Relaxed point defects in SrAgTiTaO6 (R3)

Each is one defect in a periodic cell, named by the atoms that it adds and removes. Nearby atoms may have rearranged, and its site needn't be the most stable one. Unless it was free, the lattice is the bulk crystal's, which may come from another functional.

One interstitial Ti atom (Ag6O36Sr6Ta6Ti7, charge +5, atomic moments summing to 0.9 μB), loosely relaxed in r2SCAN:
61
Lattice="8.3213 1.6014 4.5427 5.5475 -6.4057 -4.5427 -2.7738 8.0072 -4.5427" pbc="T T T"
Ti 2.832 1.522 -8.979
O 5.657 1.73 -5.782
O 3.983 -0.534 -5.666
Sr 2.696 1.658 -5.651
O 1.225 4.176 -5.717
O 6.738 -0.852 -5.485
Sr 8.246 1.65 -5.549
O 4.023 4.031 -5.381
Ti 2.866 -1.461 -4.594
Ti 8.233 -1.627 -4.474
Ti 5.434 3.091 -4.519
Ti -0.034 3.175 -4.386
O 4.322 -2.265 -3.499
O 1.473 2.458 -3.513
O -1.218 7.314 -3.501
Ag 5.512 -0.048 -3.355
O 4.28 2.076 -3.406
O 7.087 2.686 -3.406
O 1.569 6.931 -3.366
Ag 8.21 -4.793 -3.34
O 7.088 -2.636 -3.328
Ag 11.035 -0.068 -3.291
O 8.11 -0.034 -3.279
O 9.867 2.15 -3.341
O -0.209 4.733 -3.31
Ag 2.743 4.757 -3.312
O 5.536 -4.898 -3.23
O 2.59 -0.161 -3.244
O 5.448 4.558 -3.072
Ti 7.303 4.524 -2.671
Ta 11.005 -3.247 -2.255
Ta 0.061 6.428 -2.278
Ta 2.719 1.529 -2.219
Ta 8.315 1.525 -2.197
Ta 5.351 6.493 -2.174
Ta 5.569 -3.151 -2.119
O 8.348 3.441 -1.401
O 11.209 -1.458 -1.254
O 5.633 -1.459 -1.223
Sr 0.157 3.249 -1.201
O 2.783 3.279 -1.22
O 5.718 8.028 -1.151
Sr 2.765 -1.632 -1.112
Sr 8.341 -1.603 -1.076
O 1.225 0.931 -1.141
O 6.791 1.029 -1.059
O 3.956 5.8 -1.09
O 12.368 -4.144 -1.02
O 9.622 -3.781 -0.977
O 4.007 0.742 -0.959
O 6.725 5.314 -1.036
O 9.528 0.777 -0.883
Sr 5.296 3.063 -0.938
Ti 5.513 0.021 0.015
Ag 11.945 -2.685 0.49
O 7.087 -0.713 1.021
O 4.237 4.13 1.103
Ag 8.255 1.625 1.245
O 7.068 3.736 1.172
O 9.905 -1.554 1.282
O 5.324 1.52 1.273

One interstitial Ti atom (Ag6O36Sr6Ta6Ti7, charge +3, atomic moments summing to 0.9 μB), loosely relaxed in r2SCAN:
61
Lattice="8.3213 1.6014 4.5427 5.5475 -6.4057 -4.5427 -2.7738 8.0072 -4.5427" pbc="T T T"
Ti 2.815 1.571 -8.998
Ta 5.573 0.017 -6.799
O 5.641 1.725 -5.775
Sr 2.688 1.648 -5.654
O 1.253 4.176 -5.685
O 3.983 -0.543 -5.642
Sr 8.252 1.66 -5.57
O 6.751 -0.854 -5.485
O 4.031 4.025 -5.413
Ti 2.863 -1.536 -4.576
Ti 8.259 -1.63 -4.485
Ti 5.414 3.129 -4.526
Ti -0.042 3.181 -4.373
O 4.345 -2.248 -3.504
O 1.474 2.445 -3.506
O -1.24 7.249 -3.511
Ag 8.281 -4.796 -3.358
Ag 11.04 -0.014 -3.371
O 4.263 2.084 -3.419
O 7.056 2.627 -3.398
O 1.542 6.944 -3.356
O 7.096 -2.598 -3.324
Ag 5.547 0.012 -3.35
O 8.138 -0.042 -3.281
O 9.845 2.19 -3.341
O -0.176 4.707 -3.264
Ag 2.739 4.768 -3.319
O 5.632 -4.896 -3.231
O 2.573 -0.166 -3.243
O 5.394 4.603 -3.127
Ti 7.29 4.439 -2.631
Ta 5.544 -3.153 -2.17
Ta 11.035 -3.227 -2.224
Ta 2.721 1.521 -2.235
Ta 8.32 1.514 -2.188
Ta 5.396 6.506 -2.196
O 11.221 -1.455 -1.272
O 8.345 3.385 -1.325
O 5.641 -1.482 -1.192
O 2.79 3.271 -1.222
O 5.689 8.055 -1.156
O 12.424 -4.162 -1.106
Sr 2.748 -1.645 -1.12
Sr 8.33 -1.614 -1.059
O 1.243 0.945 -1.117
O 6.785 1.014 -1.067
Sr 0.117 3.239 -1.145
O 3.97 5.805 -1.083
O 9.618 -3.798 -0.998
O 4.011 0.73 -0.982
O 6.76 5.409 -1.002
O 9.538 0.755 -0.901
Sr 5.299 3.08 -0.934
Ti 5.504 0.013 0.031
Ag 11.857 -2.821 0.6
O 7.048 -0.687 1.05
O 4.238 4.111 1.101
Ag 8.286 1.604 1.192
O 7.06 3.742 1.152
O 9.845 -1.395 1.251
O 5.316 1.53 1.258

One interstitial Ta atom (Ag6O36Sr6Ta7Ti6, charge +5), loosely relaxed in r2SCAN:
61
Lattice="8.3213 1.6014 4.5427 5.5475 -6.4057 -4.5427 -2.7738 8.0072 -4.5427" pbc="T T T"
O 4.225 1.032 -7.815
O 4.096 3.701 -5.81
O 4.095 -0.921 -5.703
Sr 5.495 -3.185 -5.641
Sr 2.867 1.393 -5.579
Sr 8.21 1.685 -5.647
O 1.412 4.142 -5.513
O 5.631 1.423 -5.441
Ti 8.242 -1.568 -4.554
Ti 5.332 3.043 -4.633
Ti 2.786 -1.527 -4.491
Ti 0.134 3.168 -4.416
Ta 7.197 5.068 -3.863
O 5.293 5.061 -3.801
O 5.628 -4.634 -3.622
O -0.284 4.863 -3.567
O 2.647 0.025 -3.489
O 8.114 0.176 -3.543
Ag 8.265 -4.818 -3.385
Ag 5.53 -0.007 -3.381
O 9.794 2.369 -3.377
Ag 2.744 4.831 -3.36
O 1.444 7.141 -3.367
O 4.149 -2.282 -3.274
O 6.974 -2.291 -3.315
O 9.75 -2.096 -3.272
Ag 11.053 0.005 -3.343
O 4.183 2.45 -3.301
O 7.071 3.029 -3.305
O 1.414 2.634 -3.237
Ag 9.267 4.462 -2.716
Ta -0.023 6.349 -2.354
Ta 5.59 -3.093 -2.231
Ta 8.318 1.63 -2.245
Ta 5.376 6.567 -2.156
Ta 2.776 1.606 -2.133
O 6.968 5.307 -1.769
Sr 8.204 -1.364 -1.314
O 4.138 0.601 -1.205
O 1.326 0.695 -1.242
O 9.68 0.673 -1.222
O 6.829 0.914 -1.193
O 1.367 5.391 -1.231
O 4.107 5.537 -1.215
Sr 2.777 -1.616 -1.129
Sr 5.537 3.243 -1.124
O 9.634 -3.952 -1.028
O 5.733 -1.633 -0.961
O 2.845 3.067 -0.869
O 8.494 3.121 -0.888
O 5.728 7.869 -0.88
O 11.041 -1.921 -0.705
Ti 5.506 0.025 0.022
Ti 0.009 0.069 -0.019
O 9.674 -0.948 1.053
O 5.243 1.698 1.067
Ag 8.302 1.655 1.149
O 6.929 4.042 1.168
O 6.965 -0.416 1.283
Ta 5.532 3.221 2.177
O 6.909 2.238 3.347

One interstitial Ta atom (Ag6O36Sr6Ta7Ti6, charge +6, atomic moments summing to 0.9 μB), loosely relaxed in r2SCAN:
61
Lattice="8.3213 1.6014 4.5427 5.5475 -6.4057 -4.5427 -2.7738 8.0072 -4.5427" pbc="T T T"
O 4.218 1.032 -7.818
O 4.096 3.717 -5.818
O 4.094 -0.92 -5.699
Sr 8.205 1.687 -5.658
Sr 5.489 -3.184 -5.635
Sr 2.913 1.364 -5.539
O 1.38 4.151 -5.548
O 5.628 1.433 -5.442
Ti 8.255 -1.579 -4.587
Ti 5.337 3.065 -4.64
Ti 2.792 -1.538 -4.477
Ti 0.097 3.185 -4.378
O 5.336 5.062 -3.8
Ta 7.245 5.053 -3.827
O 5.534 -4.644 -3.603
O 8.122 0.173 -3.556
O -0.288 4.862 -3.56
O 2.622 0.02 -3.472
Ag 8.205 -4.818 -3.396
Ag 5.535 0 -3.382
O 9.763 2.414 -3.39
Ag 2.721 4.813 -3.408
O 1.443 7.135 -3.37
O 4.155 -2.251 -3.268
O 6.978 -2.302 -3.329
O 9.766 -2.078 -3.274
Ag 11.027 0.05 -3.329
O 4.175 2.462 -3.313
O 7.079 3.026 -3.3
O 1.409 2.641 -3.242
Ag 9.356 4.359 -2.573
Ta 8.285 1.592 -2.256
Ta -0.027 6.362 -2.342
Ta 5.6 -3.052 -2.234
Ta 5.375 6.561 -2.172
Ta 2.792 1.607 -2.141
O 6.985 5.31 -1.761
Sr 8.221 -1.387 -1.302
O 4.1 5.52 -1.251
O 4.15 0.602 -1.219
O 1.332 0.717 -1.218
O 9.674 0.679 -1.234
O 6.831 0.924 -1.179
O 1.37 5.392 -1.238
Sr 2.765 -1.609 -1.127
Sr 5.537 3.249 -1.125
O 9.65 -3.948 -1.015
O 5.737 -1.636 -0.945
O 2.851 3.062 -0.865
O 8.508 3.148 -0.925
O 5.708 7.851 -0.866
O 11.074 -1.939 -0.68
Ti 0.006 0.052 -0.07
Ti 5.49 0.033 0.047
O 9.688 -0.953 1.059
O 5.21 1.694 1.074
Ag 8.318 1.68 1.083
O 6.936 4.011 1.157
O 6.977 -0.403 1.278
Ta 5.517 3.216 2.182
O 6.923 2.219 3.31

One interstitial Ta atom (Ag6O36Sr6Ta7Ti6, charge +4, atomic moments summing to 0.8 μB), loosely relaxed in r2SCAN:
61
Lattice="8.3213 1.6014 4.5427 5.5475 -6.4057 -4.5427 -2.7738 8.0072 -4.5427" pbc="T T T"
O 4.215 1.016 -7.831
O 4.117 3.744 -5.791
Sr 5.482 -3.187 -5.651
O 4.089 -0.895 -5.707
Sr 2.888 1.431 -5.559
Sr 8.214 1.678 -5.638
O 5.626 1.446 -5.459
O 1.424 4.126 -5.51
Ti 5.356 3.086 -4.587
Ti 8.234 -1.573 -4.534
Ti 2.772 -1.512 -4.512
Ti 0.117 3.18 -4.439
Ta 7.288 5.132 -3.889
O 5.314 4.973 -3.668
O 5.695 -4.627 -3.639
O -0.26 4.865 -3.556
O 2.637 0.035 -3.498
O 8.091 0.162 -3.527
Ag 8.258 -4.814 -3.374
Ag 5.525 0.01 -3.378
Ag 11.05 0.012 -3.351
O 9.807 2.311 -3.401
Ag 2.73 4.831 -3.356
O 1.441 7.155 -3.36
O 4.162 -2.251 -3.278
O 6.973 -2.274 -3.293
O 9.737 -2.099 -3.27
O 4.156 2.425 -3.316
O 7.039 2.949 -3.327
O 1.39 2.616 -3.239
Ag 9.329 4.416 -2.746
Ta 8.297 1.64 -2.263
Ta -0.018 6.371 -2.335
Ta 5.575 -3.106 -2.241
Ta 5.382 6.526 -2.153
Ta 2.761 1.602 -2.134
O 6.952 5.353 -1.692
Sr 8.196 -1.396 -1.258
O 1.327 0.674 -1.25
O 4.127 0.595 -1.212
O 9.677 0.666 -1.223
O 6.824 0.909 -1.185
O 1.351 5.385 -1.227
O 4.069 5.579 -1.179
Sr 2.762 -1.637 -1.135
Sr 5.532 3.248 -1.138
O 9.65 -3.915 -1.025
O 5.71 -1.639 -0.962
O 2.837 3.068 -0.87
O 8.482 3.11 -0.889
O 5.722 7.88 -0.915
O 11.116 -1.877 -0.75
Ti 5.509 0.018 0.022
Ti 0.018 0.053 -0.023
O 9.672 -0.932 1.041
Ag 8.282 1.64 1.137
O 5.238 1.697 1.061
O 6.912 4.064 1.148
O 6.963 -0.453 1.251
Ta 5.533 3.221 2.166
O 6.915 2.233 3.313

O in place of one Ag atom (Ag5O37Sr6Ta6Ti6, charge +1), loosely relaxed in r2SCAN:
60
Lattice="8.3213 1.6014 4.5427 5.5475 -6.4057 -4.5427 -2.7738 8.0072 -4.5427" pbc="T T T"
Ti 2.809 1.574 -9.019
Ta 5.59 -0.018 -6.774
O 5.699 1.644 -5.714
Sr 5.544 -3.222 -5.622
O 6.853 -0.909 -5.57
O 4.074 -0.64 -5.587
Sr 2.783 1.531 -5.639
Sr 8.328 1.611 -5.649
O 1.176 4.181 -5.596
O 4.006 3.903 -5.528
Ti 2.812 -1.658 -4.553
Ti 5.537 3.129 -4.543
O 8.117 -3.318 -3.657
O 1.557 2.569 -3.466
O 6.943 -2.569 -3.41
O 4.31 -2.251 -3.398
Ag 5.555 -0.023 -3.363
Ag 11.13 -0.031 -3.37
O 4.311 2.097 -3.426
O 9.835 2.137 -3.396
O 7.055 2.538 -3.442
Ag 8.281 4.744 -3.395
O 1.515 6.954 -3.399
O -1.327 7.235 -3.423
O 5.34 -4.889 -3.268
O 2.534 -0.091 -3.296
O 8.13 -0.098 -3.308
Ag 2.888 4.521 -3.285
O -0.201 4.705 -3.274
O 5.306 4.728 -3.295
Ta 5.578 6.401 -2.255
Ta 11.08 -3.276 -2.207
Ta 2.774 1.495 -2.237
Ta 8.326 1.581 -2.231
Ta 5.386 -3.301 -2.12
O 2.976 3.378 -1.391
O 8.46 3.23 -1.156
O 5.71 8.069 -1.187
O 9.586 -3.803 -1.088
Sr 2.746 -1.59 -1.053
O 5.676 -1.585 -1.133
Sr 8.277 -1.612 -1.072
O 11.298 -1.568 -1.129
O 4.081 0.709 -1.052
O 6.829 0.926 -1.113
O 1.284 0.985 -1.079
Sr 5.569 3.14 -1.127
O 4.028 5.839 -1.104
O 12.365 -4.117 -0.999
O 9.625 0.662 -1.036
O 6.779 5.459 -0.979
Ti 5.543 -0.037 0.043
Ti 2.874 4.858 0.004
Ti 8.238 4.743 0.103
O 7.061 -0.655 1.106
O 4.543 4.386 1.077
O 9.862 -1.091 1.16
O 5.381 1.564 1.208
Ag 8.331 1.566 1.171
O 7.155 3.697 1.218

O in place of one Ag atom (Ag5O37Sr6Ta6Ti6, charge -1), loosely relaxed in r2SCAN:
60
Lattice="8.3213 1.6014 4.5427 5.5475 -6.4057 -4.5427 -2.7738 8.0072 -4.5427" pbc="T T T"
O 3.965 0.832 -7.56
Ta 5.675 -0.016 -6.688
O 1.261 4.107 -5.73
Sr 5.492 -3.181 -5.605
O 6.85 -1.032 -5.622
O 4.117 -0.708 -5.62
Sr 2.728 1.632 -5.55
O 5.785 1.578 -5.569
Sr 8.367 1.636 -5.63
O 4.06 3.815 -5.627
Ti 2.788 -1.567 -4.511
Ti -0.006 3.248 -4.491
Ti 5.542 3.221 -4.528
Ti 8.36 -1.639 -4.439
O 5.332 -4.756 -3.451
O 4.284 -2.177 -3.365
O 9.833 -2.144 -3.368
O 2.599 0.034 -3.422
O 8.098 0.03 -3.413
Ag 11.103 0.02 -3.365
O 4.285 2.247 -3.368
O 9.718 2.308 -3.419
O 1.572 2.723 -3.444
Ag 2.805 4.839 -3.402
O 5.327 4.846 -3.41
Ag 8.318 4.824 -3.362
O -0.172 4.895 -3.448
O 7.067 -2.503 -3.319
Ag 5.533 0.017 -3.32
O 6.996 2.662 -3.318
O 1.573 7.057 -3.281
Ta 8.327 1.64 -2.266
Ta 5.581 -3.213 -2.243
Ta 11.086 -3.208 -2.219
Ta 2.745 1.657 -2.215
Ta 5.534 6.431 -2.236
O 1.086 1.056 -1.423
Sr 2.823 -1.636 -1.178
O 12.378 -4.158 -1.108
O 9.609 -3.851 -1.096
Sr 8.313 -1.571 -1.075
O 11.245 -1.598 -1.053
O 4.049 0.628 -1.107
O 9.644 0.653 -1.129
O 6.808 0.902 -1.137
O 2.962 3.21 -1.057
Sr 5.552 3.208 -1.116
O 6.847 5.436 -1.105
O 4.051 5.763 -1.114
O 5.691 -1.634 -1.026
O 8.461 3.169 -1.001
O 5.749 8.009 -1.019
Ti 0.049 0.06 0.001
Ti 5.506 0.056 0.02
O 1.904 0.055 0.515
Ag 8.298 1.624 1.134
O 5.404 1.655 1.112
O 9.838 -0.935 1.199
O 7.071 -0.542 1.177
O 7.059 3.936 1.226

O in place of one Ag atom (Ag5O37Sr6Ta6Ti6, charge -3), loosely relaxed in r2SCAN:
60
Lattice="8.3213 1.6014 4.5427 5.5475 -6.4057 -4.5427 -2.7738 8.0072 -4.5427" pbc="T T T"
Ti 3.051 1.523 -8.835
O 4.261 1.776 -7.335
Ta 5.378 0.195 -6.944
Sr 5.554 -3.251 -5.591
O 6.853 -0.805 -5.584
O 4.035 -0.518 -5.646
Sr 8.404 1.664 -5.588
O 4.088 3.996 -5.555
O 5.872 1.633 -5.54
Sr 2.693 1.689 -5.509
O 1.339 4.238 -5.55
Ti 2.818 -1.571 -4.575
Ti 8.231 -1.524 -4.571
Ti 5.591 3.193 -4.541
Ti -0.009 3.315 -4.417
O -1.387 6.336 -3.992
O 4.247 -2.243 -3.466
Ag 5.574 0.031 -3.451
O 1.391 7.044 -3.498
O 5.228 -4.746 -3.352
O 7.018 -2.538 -3.421
O 4.252 2.23 -3.405
O 9.862 2.256 -3.355
O 1.44 2.414 -3.399
O 7.071 2.609 -3.387
Ag 8.354 4.825 -3.399
O 2.634 -0.04 -3.305
O 8.172 0.007 -3.296
O 5.388 4.726 -3.256
Ag 2.749 4.86 -3.34
O 0.033 4.615 -3.109
Ta 5.601 -3.218 -2.258
Ta 5.567 6.451 -2.272
Ta 11.093 -3.225 -2.243
Ta 2.787 1.623 -2.195
Ta 8.345 1.689 -2.202
O 5.515 8.191 -1.428
Sr 2.889 -1.57 -1.298
O 5.652 -1.453 -1.275
Sr 8.327 -1.581 -1.171
O 11.253 -1.45 -1.244
O 2.873 3.325 -1.222
O 8.48 3.332 -1.168
O 9.616 -3.763 -1.051
O 4.14 0.79 -1.075
O 6.844 1.055 -1.055
Sr 5.512 3.282 -1.092
O 4.077 5.82 -1.087
O 12.386 -3.976 -1.029
O 9.586 0.753 -0.987
O 1.374 0.911 -0.997
O 6.884 5.608 -1.048
Ti 5.553 0.026 0.011
O 6.98 -0.832 0.974
O 9.83 -1.022 1.081
O 7.01 3.819 1.082
O 4.251 4.132 1.094
Ag 5.46 6.264 1.12
Ag 8.305 1.649 1.229
O 5.453 1.5 1.287

O in place of one Ag atom (Ag5O37Sr6Ta6Ti6, charge -2, atomic moments summing to 0.9 μB), loosely relaxed in r2SCAN:
60
Lattice="8.3213 1.6014 4.5427 5.5475 -6.4057 -4.5427 -2.7738 8.0072 -4.5427" pbc="T T T"
Ti 2.919 1.586 -8.943
O 4.31 1.705 -7.474
Ta 5.464 0.135 -6.875
Sr 5.553 -3.218 -5.605
O 6.868 -0.803 -5.585
O 4.06 -0.524 -5.619
O 5.852 1.632 -5.558
Sr 8.383 1.646 -5.609
O 4.092 3.949 -5.591
O 1.339 4.222 -5.564
Sr 2.706 1.673 -5.532
Ti 2.819 -1.569 -4.559
Ti 8.255 -1.543 -4.549
Ti 5.585 3.197 -4.53
Ti 0.012 3.292 -4.433
O -1.453 6.4 -3.857
O 1.405 7.025 -3.492
O 5.231 -4.755 -3.363
O 7.021 -2.55 -3.426
O 4.241 -2.24 -3.441
Ag 5.574 0.032 -3.414
O 4.255 2.23 -3.411
O 9.835 2.266 -3.383
O 1.455 2.429 -3.418
O 7.045 2.597 -3.38
Ag 2.771 4.848 -3.359
Ag 8.33 4.838 -3.384
O 2.618 -0.046 -3.299
O 8.161 0.002 -3.297
O 5.382 4.743 -3.268
O 0.029 4.633 -3.131
Ta 5.591 -3.198 -2.254
Ta 5.553 6.459 -2.272
Ta 11.1 -3.219 -2.236
Ta 2.789 1.622 -2.21
Ta 8.338 1.672 -2.211
O 5.531 8.198 -1.383
Sr 2.863 -1.573 -1.261
Sr 8.325 -1.567 -1.156
O 5.674 -1.476 -1.245
O 11.256 -1.459 -1.227
O 2.882 3.318 -1.214
O 8.469 3.334 -1.18
O 4.135 0.773 -1.079
Sr 5.54 3.281 -1.094
O 4.089 5.811 -1.066
O 12.41 -3.991 -1.027
O 9.63 -3.767 -1.038
O 9.614 0.77 -1.012
O 1.349 0.926 -1.022
O 6.85 1.039 -1.045
O 6.885 5.654 -1.016
Ti 5.548 0.04 0.014
O 6.969 -0.797 1.025
O 9.812 -1.008 1.085
O 7.017 3.823 1.088
O 4.251 4.15 1.118
Ag 5.498 6.245 1.075
Ag 8.315 1.655 1.19
O 5.427 1.521 1.276

O in place of one Sr atom (Ag6O37Sr5Ta6Ti6, charge -2), loosely relaxed in r2SCAN:
60
Lattice="8.3213 1.6014 4.5427 5.5475 -6.4057 -4.5427 -2.7738 8.0072 -4.5427" pbc="T T T"
Ta 5.463 0.054 -6.78
O 1.19 4.026 -5.809
O 4.064 -0.809 -5.741
Sr 5.572 -3.113 -5.625
O 6.848 -0.938 -5.62
Sr 8.281 1.576 -5.635
O 4.075 3.886 -5.573
O 5.711 1.564 -5.529
Ti 2.759 -1.556 -4.504
Ti 8.289 -1.561 -4.469
Ti 0.051 3.144 -4.499
Ti 5.51 3.186 -4.54
O 5.494 -4.636 -3.602
O 9.973 1.854 -3.546
O -0.061 4.908 -3.465
O -1.186 7.468 -3.491
Ag 8.35 -4.751 -3.389
O 9.859 -2.184 -3.362
O 8.116 0.004 -3.378
O 7.177 2.63 -3.399
O 5.414 4.81 -3.385
Ag 8.305 4.82 -3.363
O 4.324 -2.134 -3.346
O 2.613 -0.015 -3.341
Ag 5.558 -0.023 -3.343
O 1.529 2.697 -3.348
Ag 2.764 4.842 -3.347
O 7.094 -2.497 -3.247
O 4.394 2.274 -3.211
O 1.538 7.165 -3.245
O 9.906 2.878 -2.473
Ta 2.815 1.633 -2.312
Ta 5.527 -3.298 -2.233
Ta 11.116 -3.182 -2.189
Ta 8.348 1.627 -2.17
Ta 5.574 6.408 -2.211
O 9.551 -3.925 -1.182
O 6.76 0.843 -1.231
O 1.204 0.944 -1.244
Sr 2.818 -1.625 -1.119
Sr 8.266 -1.64 -1.081
Sr 5.529 3.198 -1.063
O 4.038 5.751 -1.134
O 5.758 8.052 -1.142
O 12.326 -4.228 -0.981
O 5.599 -1.681 -0.964
O 9.548 0.526 -1.028
O 4 0.654 -1.007
O 2.887 3.174 -1.011
O 6.794 5.45 -0.99
O 11.214 -1.672 -0.922
O 8.112 3.075 -0.765
Ti 5.533 -0.021 0.043
Ti 0.091 0.078 -0.039
O 7.083 -0.604 1.125
O 5.498 1.671 1.122
Ag 8.315 1.58 1.175
Ag 5.674 6.281 1.186
O 9.888 -0.969 1.262
O 7.091 4.024 1.416

O in place of one Sr atom (Ag6O37Sr5Ta6Ti6, charge -4), loosely relaxed in r2SCAN:
60
Lattice="8.3213 1.6014 4.5427 5.5475 -6.4057 -4.5427 -2.7738 8.0072 -4.5427" pbc="T T T"
Ti 2.777 1.609 -9.035
Ta 5.447 0.048 -6.765
O 2.921 2.429 -6.208
Sr 5.579 -3.137 -5.663
O 5.764 1.731 -5.745
O 6.828 -0.88 -5.562
O 4.094 -0.647 -5.594
Sr 8.285 1.554 -5.646
O 1.182 4.293 -5.565
O 4.34 4.295 -5.392
Ti 2.868 -1.641 -4.453
Ti 5.529 3.136 -4.456
Ti -0.001 3.177 -4.508
Ti 8.247 -1.676 -4.443
O 5.065 -4.656 -3.861
O -1.202 7.366 -3.557
O 9.794 2.129 -3.516
O 7.063 -2.792 -3.417
O 4.204 -2.227 -3.369
O 9.803 -2.233 -3.379
O 7.062 2.491 -3.426
Ag 8.274 4.768 -3.386
O 1.516 6.961 -3.357
Ag 5.565 -0.2 -3.276
O 2.495 -0.081 -3.278
O 8.062 -0.091 -3.257
Ag 11.084 -0.021 -3.334
O 4.347 2.156 -3.341
O 1.447 2.647 -3.327
O -0.237 4.784 -3.275
Ag 2.794 4.832 -3.341
O 5.419 4.669 -3.119
Ta 2.748 1.591 -2.328
Ta 11.099 -3.262 -2.215
Ta 8.417 1.614 -2.192
Ta 5.538 6.386 -2.192
Ta 5.579 -3.864 -2.087
O 11.335 -1.57 -1.164
O 2.974 3.287 -1.19
O 8.374 3.283 -1.169
O 5.785 8.062 -1.181
Sr 2.816 -1.585 -1.136
Sr 8.292 -1.605 -1.112
O 5.672 -1.522 -1.145
O 9.604 0.623 -1.072
O 4.039 0.689 -1.068
O 1.314 1.01 -1.096
Sr 5.541 3.158 -1.051
O 9.728 -3.796 -0.951
O 6.862 0.987 -1.037
O 4.053 5.827 -1.01
O 6.823 5.521 -0.948
Ti 5.531 -0.098 -0.041
O 9.801 -1.08 1.132
Ag 2.774 1.573 1.145
Ag 8.324 1.554 1.149
O 7.056 3.772 1.137
O 7.027 -0.682 1.156
O 5.228 1.584 1.186
O 6.883 2.086 3.276

O in place of one Sr atom (Ag6O37Sr5Ta6Ti6, charge -1, atomic moments summing to 0.9 μB), loosely relaxed in r2SCAN:
60
Lattice="8.3213 1.6014 4.5427 5.5475 -6.4057 -4.5427 -2.7738 8.0072 -4.5427" pbc="T T T"
Ta 5.461 0.07 -6.774
O 4.042 -0.829 -5.781
O 1.187 4.018 -5.828
Sr 5.572 -3.107 -5.626
O 6.845 -0.937 -5.629
Sr 8.276 1.572 -5.628
O 4.075 3.883 -5.571
O 5.706 1.555 -5.511
Ti 2.747 -1.56 -4.498
Ti 8.282 -1.558 -4.489
Ti 0.068 3.164 -4.516
Ti 5.488 3.202 -4.536
O 5.457 -4.66 -3.593
O 10.037 1.797 -3.512
O -0.06 4.931 -3.486
O -1.173 7.485 -3.501
Ag 8.355 -4.737 -3.402
O 4.331 -2.133 -3.36
Ag 5.529 -0.033 -3.364
O 8.085 0.005 -3.38
O 7.238 2.663 -3.403
O 5.408 4.806 -3.384
O 7.091 -2.521 -3.259
O 9.851 -2.142 -3.341
O 2.607 -0.013 -3.345
O 1.526 2.709 -3.344
Ag 2.751 4.844 -3.346
Ag 8.345 4.784 -3.312
O 4.418 2.266 -3.206
O 1.542 7.178 -3.229
O 9.962 2.776 -2.461
Ta 2.83 1.64 -2.323
Ta 5.537 -3.284 -2.247
Ta 11.092 -3.198 -2.158
Ta 8.291 1.582 -2.15
Ta 5.574 6.418 -2.217
O 1.208 0.969 -1.256
O 9.545 -3.934 -1.193
O 6.74 0.851 -1.233
O 5.763 8.062 -1.155
Sr 2.82 -1.629 -1.132
Sr 8.252 -1.65 -1.076
O 4.044 5.762 -1.12
O 12.338 -4.235 -1.002
O 5.587 -1.684 -0.965
O 9.547 0.513 -1.036
O 3.989 0.654 -1.003
O 2.902 3.182 -1.016
Sr 5.529 3.219 -1.042
O 6.798 5.463 -1.001
O 11.209 -1.691 -0.903
O 8.128 3.07 -0.747
Ti 0.136 0.092 -0.07
Ti 5.507 -0.026 0.057
O 7.085 -0.595 1.115
O 5.503 1.69 1.114
Ag 8.274 1.616 1.172
O 9.895 -0.984 1.256
Ag 5.73 6.215 1.252
O 7.025 4.121 1.396

O in place of one Sr atom (Ag6O37Sr5Ta6Ti6, charge -3, atomic moments summing to 0.9 μB), loosely relaxed in r2SCAN:
60
Lattice="8.3213 1.6014 4.5427 5.5475 -6.4057 -4.5427 -2.7738 8.0072 -4.5427" pbc="T T T"
Ti 2.823 1.779 -8.834
Ta 5.482 0.015 -6.775
O 5.641 1.666 -5.734
Sr 5.525 -3.135 -5.628
O 4.052 -0.73 -5.639
Sr 8.318 1.589 -5.61
O 1.291 4.149 -5.595
O 6.811 -0.839 -5.471
O 4.08 4.156 -5.296
Ti 8.286 -1.606 -4.456
Ti 0.076 3.184 -4.486
Ti 2.826 -1.559 -4.449
Ti 5.475 3.148 -4.447
O 4.581 -4.656 -3.594
O -1.268 6.999 -3.621
O 7.061 2.341 -3.501
O 4.288 -2.213 -3.381
O 9.85 2.192 -3.36
O 1.443 2.427 -3.412
Ag 8.011 4.754 -3.39
O 6.995 -2.555 -3.346
Ag 5.57 -0.051 -3.327
Ag 11.105 -0.002 -3.335
Ag 2.809 4.802 -3.31
O 1.511 6.956 -3.33
O 2.59 -0.122 -3.191
O 8.285 -0.102 -3.245
O 4.334 2.177 -3.243
O -0.018 4.65 -3.198
O 5.638 4.639 -3.155
O 6.552 -5.108 -2.933
Ta 5.57 -3.468 -2.275
Ta 11.132 -3.238 -2.193
Ta 2.739 1.584 -2.234
Ta 8.421 1.635 -2.191
Ta 5.566 6.455 -2.154
O 5.602 -1.569 -1.205
O 11.197 -1.569 -1.155
O 2.842 3.268 -1.175
O 8.243 3.297 -1.206
O 5.606 8.11 -1.237
O 12.369 -4.214 -1.105
O 9.584 -3.877 -1.083
Sr 2.824 -1.655 -1.12
Sr 8.309 -1.644 -1.094
O 6.79 0.923 -1.11
O 1.195 1.022 -1.059
O 4.024 5.748 -1.119
Sr 5.548 3.187 -1.022
O 3.968 0.678 -0.944
O 9.532 0.676 -0.91
O 6.819 5.64 -0.851
Ti 5.57 -0.111 -0.05
O 7.048 -0.827 1.034
O 4.248 4.046 1.089
O 9.853 -1.033 1.213
O 5.361 1.497 1.224
Ag 8.304 1.57 1.228
O 7.042 3.775 1.179
Ag 3.079 1.478 1.304
